Relaxed surfaces of Zr8N5 (P-4m2)

Miller indices refer to the conventional cell with roughly a = 4.6 Å, c = 9.3 Å. A slab's termination, or an adsorbate's site, needn't be the most stable one. Unless it was free, the lattice is the bulk crystal's, which may come from another functional.

A (100) slab with N3Zr12 beyond the crystal's formula (13 N and 28 Zr atoms), relaxed in r2SCAN:
41
Lattice="4.5641 0 0 0 9.3419 0 0 0 28.6923" pbc="T T F"
Zr 0 2.336 7.567
Zr 0 6.996 7.63
Zr 2.282 0.039 7.659
Zr 2.282 4.612 7.669
Zr 0 4.73 9.741
Zr 2.282 2.349 9.762
N 2.282 4.687 9.842
N 0 7.019 9.836
Zr 2.282 6.986 9.759
Zr 0 9.276 9.784
N 2.282 9.332 9.817
Zr 2.282 0.127 12.033
Zr 0 2.266 12.046
N 2.282 2.311 12.079
Zr 2.282 4.537 12.053
Zr 0 7.091 12.051
N 0 9.336 12.078
N 2.282 0.009 14.346
Zr 2.282 2.392 14.346
N 2.282 4.666 14.346
Zr 0 4.822 14.346
N 0 7.048 14.346
Zr 2.282 6.96 14.346
Zr 0 9.231 14.346
Zr 0 2.266 16.646
N 2.282 2.311 16.614
Zr 2.282 4.537 16.639
Zr 0 7.091 16.641
N 0 9.336 16.614
Zr 2.282 0.127 16.659
Zr 2.282 2.349 18.93
N 2.282 4.687 18.851
N 0 7.019 18.856
Zr 2.282 6.986 18.934
Zr 0 9.276 18.908
N 2.282 9.332 18.876
Zr 0 4.73 18.951
Zr 2.282 0.039 21.034
Zr 2.282 4.612 21.024
Zr 0 2.336 21.126
Zr 0 6.996 21.062

A (100) slab (10 N and 16 Zr atoms), relaxed in RPBE with the first 13 atoms held:
26
Lattice="4.5988 0 0 0 9.3954 0 0 0 21.8982" pbc="T T F"
N 2.299 0.061 6.15
N 2.299 4.709 6.152
N 0 7.08 6.159
Zr 2.299 2.388 6.348
Zr 0 4.896 6.325
Zr 2.299 7.006 6.348
Zr 0 9.259 6.349
N 0 0 8.549
Zr 2.299 0.132 8.549
Zr 0 2.268 8.549
N 2.299 2.325 8.549
Zr 2.299 4.561 8.549
Zr 0 7.127 8.549
Zr 2.299 2.38 10.815
N 2.299 4.685 10.831
N 0 7.062 10.84
Zr 0 9.288 10.839
N 2.299 9.378 10.815
Zr 0 4.797 10.9
Zr 2.299 6.975 10.88
Zr 2.299 0.112 12.986
Zr 2.299 4.521 13.026
Zr 0 2.185 13.119
Zr 0 7.122 13.068
N 2.299 2.297 13.248
N 0 9.367 13.233

A (100) slab (10 N and 16 Zr atoms), relaxed in RPBE with the first 13 atoms held:
26
Lattice="4.5988 0 0 0 9.3954 0 0 0 21.8982" pbc="T T F"
N 2.299 2.317 6.138
N 0 9.379 6.16
Zr 0 2.201 6.268
Zr 0 7.124 6.322
Zr 2.299 0.125 6.394
Zr 2.299 4.549 6.373
N 2.299 0 8.549
Zr 2.299 2.405 8.549
N 2.299 4.698 8.549
Zr 0 4.834 8.549
Zr 2.299 6.991 8.549
N 0 7.07 8.549
Zr 0 9.263 8.549
Zr 2.299 0.129 10.818
Zr 2.299 4.593 10.82
Zr 0 7.125 10.834
Zr 0 2.276 10.879
N 2.299 2.348 10.86
N 0 9.394 10.858
Zr 2.299 2.399 13.049
Zr 2.299 7.015 13.042
Zr 0 9.263 13.047
Zr 0 4.906 13.07
N 2.299 0.061 13.24
N 2.299 4.719 13.239
N 0 7.088 13.229

A (100) slab with H added as an adsorbate (1 H, 20 N and 32 Zr atoms), relaxed in RPBE with the first 26 atoms held:
53
Lattice="9.1976 0 0 0 9.3954 0 0 0 21.8982" pbc="T T F"
N 2.299 0.061 6.15
N 6.898 0.061 6.15
N 2.299 4.709 6.152
N 6.898 4.709 6.152
N 0 7.08 6.159
N 4.599 7.08 6.159
Zr 2.299 2.388 6.348
Zr 6.898 2.388 6.348
Zr 0 4.896 6.325
Zr 4.599 4.896 6.325
Zr 2.299 7.006 6.348
Zr 6.898 7.006 6.348
Zr 0 9.259 6.349
Zr 4.599 9.259 6.349
N 0 0 8.549
N 4.599 0 8.549
Zr 2.299 0.132 8.549
Zr 6.898 0.132 8.549
Zr 0 2.268 8.549
N 2.299 2.325 8.549
Zr 4.599 2.268 8.549
N 6.898 2.325 8.549
Zr 2.299 4.561 8.549
Zr 6.898 4.561 8.549
Zr 0 7.127 8.549
Zr 4.599 7.127 8.549
Zr 2.293 2.399 10.818
Zr 6.918 2.383 10.814
N 6.898 4.686 10.835
N 0 7.068 10.847
Zr 0 9.291 10.838
Zr 4.599 9.276 10.833
N 2.296 9.387 10.812
N 6.895 9.379 10.829
N 2.286 4.677 10.85
Zr 0.008 4.807 10.906
Zr 4.588 4.803 10.876
Zr 2.304 6.971 10.868
Zr 6.895 6.97 10.875
N 4.607 7.065 10.867
Zr 2.302 0.136 12.968
Zr 6.903 0.114 12.993
Zr 6.897 4.522 13.011
Zr 0.008 2.194 13.149
Zr 4.604 2.187 13.077
Zr 2.398 4.571 13.081
Zr 0.003 7.135 13.056
Zr 4.49 7.087 13.124
N 2.312 2.322 13.24
N 6.911 2.302 13.241
N 0.006 9.379 13.235
N 4.592 9.36 13.208
H 3.384 5.865 14.377

A (100) slab with H added as an adsorbate (1 H, 20 N and 32 Zr atoms), relaxed in RPBE with the first 26 atoms held:
53
Lattice="9.1976 0 0 0 9.3954 0 0 0 21.8982" pbc="T T F"
N 2.299 0.061 6.15
N 6.898 0.061 6.15
N 2.299 4.709 6.152
N 6.898 4.709 6.152
N 0 7.08 6.159
N 4.599 7.08 6.159
Zr 2.299 2.388 6.348
Zr 6.898 2.388 6.348
Zr 0 4.896 6.325
Zr 4.599 4.896 6.325
Zr 2.299 7.006 6.348
Zr 6.898 7.006 6.348
Zr 0 9.259 6.349
Zr 4.599 9.259 6.349
N 0 0 8.549
N 4.599 0 8.549
Zr 2.299 0.132 8.549
Zr 6.898 0.132 8.549
Zr 0 2.268 8.549
N 2.299 2.325 8.549
Zr 4.599 2.268 8.549
N 6.898 2.325 8.549
Zr 2.299 4.561 8.549
Zr 6.898 4.561 8.549
Zr 0 7.127 8.549
Zr 4.599 7.127 8.549
Zr 2.305 2.382 10.817
Zr 6.893 2.382 10.817
N 2.299 4.69 10.834
N 6.898 4.69 10.834
N 4.599 7.064 10.845
Zr 0 9.293 10.842
Zr 4.599 9.29 10.841
N 2.299 9.382 10.823
N 6.899 9.382 10.823
Zr 0 4.792 10.874
Zr 4.599 4.802 10.893
Zr 2.302 6.985 10.865
Zr 6.896 6.985 10.865
N 0 7.064 10.85
Zr 2.295 0.116 12.995
Zr 6.902 0.116 12.995
Zr 2.305 4.538 13.031
Zr 6.892 4.538 13.031
H 0 4.732 13.049
Zr 0 2.186 13.118
Zr 4.599 2.184 13.127
Zr 0 7.113 13.076
Zr 4.599 7.121 13.072
N 0 9.366 13.245
N 4.599 9.365 13.239
N 2.302 2.3 13.255
N 6.895 2.3 13.255

A (100) slab with N added as an adsorbate (21 N and 32 Zr atoms), relaxed in RPBE with the first 26 atoms held:
53
Lattice="9.1976 0 0 0 9.3954 0 0 0 21.8982" pbc="T T F"
N 2.299 0.061 6.15
N 6.898 0.061 6.15
N 2.299 4.709 6.152
N 6.898 4.709 6.152
N 0 7.08 6.159
N 4.599 7.08 6.159
Zr 2.299 2.388 6.348
Zr 6.898 2.388 6.348
Zr 0 4.896 6.325
Zr 4.599 4.896 6.325
Zr 2.299 7.006 6.348
Zr 6.898 7.006 6.348
Zr 0 9.259 6.349
Zr 4.599 9.259 6.349
N 0 0 8.549
N 4.599 0 8.549
Zr 2.299 0.132 8.549
Zr 6.898 0.132 8.549
Zr 0 2.268 8.549
N 2.299 2.325 8.549
Zr 4.599 2.268 8.549
N 6.898 2.325 8.549
Zr 2.299 4.561 8.549
Zr 6.898 4.561 8.549
Zr 0 7.127 8.549
Zr 4.599 7.127 8.549
Zr 2.322 2.38 10.807
Zr 6.875 2.381 10.807
N 2.309 4.682 10.841
N 6.888 4.682 10.842
N 0 7.042 10.847
Zr 0 9.283 10.835
Zr 4.599 9.279 10.848
N 2.303 9.388 10.825
N 6.894 9.388 10.825
Zr 0 4.78 10.897
Zr 4.598 4.806 10.899
Zr 2.314 6.99 10.861
Zr 6.883 6.99 10.861
N 4.599 7.063 10.865
Zr 2.262 0.125 12.993
Zr 6.935 0.125 12.993
Zr 2.19 4.516 13.032
Zr 7.007 4.516 13.032
Zr 0 2.295 13.06
Zr 0 7.075 13.051
Zr 4.599 7.145 13.09
Zr 4.598 2.177 13.166
N 2.317 2.316 13.229
N 6.88 2.316 13.228
N -0.001 4.656 13.242
N 0 9.369 13.24
N 4.599 9.377 13.247

A (100) slab with N added as an adsorbate (21 N and 32 Zr atoms), relaxed in RPBE with the first 26 atoms held:
53
Lattice="9.1976 0 0 0 9.3954 0 0 0 21.8982" pbc="T T F"
N 2.299 2.317 6.138
N 6.898 2.317 6.138
N 0 9.379 6.16
N 4.599 9.379 6.16
Zr 0 2.201 6.268
Zr 4.599 2.201 6.268
Zr 0 7.124 6.322
Zr 4.599 7.124 6.322
Zr 2.299 0.125 6.394
Zr 6.898 0.125 6.394
Zr 2.299 4.549 6.373
Zr 6.898 4.549 6.373
N 2.299 0 8.549
N 6.898 0 8.549
Zr 2.299 2.405 8.549
Zr 6.898 2.405 8.549
N 2.299 4.698 8.549
N 6.898 4.698 8.549
Zr 0 4.834 8.549
Zr 4.599 4.834 8.549
Zr 2.299 6.991 8.549
Zr 6.898 6.991 8.549
N 0 7.07 8.549
N 4.599 7.07 8.549
Zr 0 9.263 8.549
Zr 4.599 9.263 8.549
Zr 2.317 0.117 10.81
Zr 6.881 0.116 10.809
Zr 2.32 4.6 10.816
Zr 6.878 4.6 10.816
Zr 0 7.126 10.836
Zr 4.599 7.112 10.843
N 0 0.013 10.878
N 4.599 0.001 10.884
Zr 0 2.282 10.909
N 2.298 2.342 10.881
Zr 4.599 2.286 10.895
N 6.9 2.342 10.881
Zr 0.001 4.811 13.049
Zr 2.271 6.995 13.043
Zr 6.927 6.993 13.043
Zr 0 9.325 13.044
Zr 2.179 2.394 13.068
Zr 7.019 2.394 13.068
Zr 4.599 4.884 13.093
Zr 4.599 9.236 13.066
N 2.303 0.033 13.219
N 6.895 0.033 13.219
N 0 2.338 13.217
N 2.31 4.695 13.241
N 6.888 4.694 13.24
N 0 7.061 13.249
N 4.599 7.071 13.233

A (100) slab with S added as an adsorbate (20 N, 1 S and 32 Zr atoms), relaxed in RPBE with the first 26 atoms held:
53
Lattice="9.1976 0 0 0 9.3954 0 0 0 21.8982" pbc="T T F"
N 2.299 0.061 6.15
N 6.898 0.061 6.15
N 2.299 4.709 6.152
N 6.898 4.709 6.152
N 0 7.08 6.159
N 4.599 7.08 6.159
Zr 2.299 2.388 6.348
Zr 6.898 2.388 6.348
Zr 0 4.896 6.325
Zr 4.599 4.896 6.325
Zr 2.299 7.006 6.348
Zr 6.898 7.006 6.348
Zr 0 9.259 6.349
Zr 4.599 9.259 6.349
N 0 0 8.549
N 4.599 0 8.549
Zr 2.299 0.132 8.549
Zr 6.898 0.132 8.549
Zr 0 2.268 8.549
N 2.299 2.325 8.549
Zr 4.599 2.268 8.549
N 6.898 2.325 8.549
Zr 2.299 4.561 8.549
Zr 6.898 4.561 8.549
Zr 0 7.127 8.549
Zr 4.599 7.127 8.549
Zr 2.307 2.375 10.805
Zr 6.89 2.375 10.805
N 2.296 4.679 10.844
N 6.902 4.679 10.844
Zr 0 4.795 10.831
N 0 7.058 10.835
Zr 0 9.28 10.831
Zr 4.599 9.286 10.835
N 2.296 9.391 10.814
N 6.901 9.391 10.814
Zr 2.291 6.984 10.875
Zr 6.907 6.984 10.874
N 4.599 7.056 10.865
Zr 4.599 4.798 11.014
Zr 2.297 0.113 12.978
Zr 6.901 0.113 12.978
Zr 2.185 4.492 13.041
Zr 7.012 4.491 13.041
Zr 0 2.147 13.114
Zr 4.599 2.211 13.145
Zr 0 7.115 13.055
Zr 4.599 7.212 13.084
N 4.599 0.008 13.249
N 2.253 2.279 13.221
N 6.945 2.279 13.221
N 0 9.35 13.224
S 4.599 4.754 13.889

A (100) slab with S added as an adsorbate (20 N, 1 S and 32 Zr atoms), relaxed in RPBE with the first 26 atoms held:
53
Lattice="9.1976 0 0 0 9.3954 0 0 0 21.8982" pbc="T T F"
N 2.299 2.317 6.138
N 6.898 2.317 6.138
N 0 9.379 6.16
N 4.599 9.379 6.16
Zr 0 2.201 6.268
Zr 4.599 2.201 6.268
Zr 0 7.124 6.322
Zr 4.599 7.124 6.322
Zr 2.299 0.125 6.394
Zr 6.898 0.125 6.394
Zr 2.299 4.549 6.373
Zr 6.898 4.549 6.373
N 2.299 0 8.549
N 6.898 0 8.549
Zr 2.299 2.405 8.549
Zr 6.898 2.405 8.549
N 2.299 4.698 8.549
N 6.898 4.698 8.549
Zr 0 4.834 8.549
Zr 4.599 4.834 8.549
Zr 2.299 6.991 8.549
Zr 6.898 6.991 8.549
N 0 7.07 8.549
N 4.599 7.07 8.549
Zr 0 9.263 8.549
Zr 4.599 9.263 8.549
Zr 2.293 0.124 10.809
Zr 6.904 0.124 10.809
Zr 0 2.278 10.822
Zr 2.311 4.596 10.814
Zr 6.886 4.596 10.814
Zr 0 7.117 10.813
Zr 4.599 7.123 10.831
N 0 9.384 10.848
N 4.599 0.013 10.897
N 2.299 2.345 10.871
N 6.898 2.345 10.871
Zr 4.599 2.279 11.023
Zr 0 4.91 13.044
Zr 2.297 7.01 13.017
Zr 6.901 7.01 13.018
Zr 0 9.237 13.028
Zr 2.172 2.409 13.064
Zr 7.026 2.408 13.064
Zr 4.598 4.898 13.086
Zr 4.6 9.237 13.071
N 2.247 4.731 13.215
N 6.95 4.731 13.214
N 0 7.077 13.195
N 2.257 9.393 13.202
N 6.941 9.394 13.203
N 4.599 7.075 13.252
S 4.598 2.355 13.877
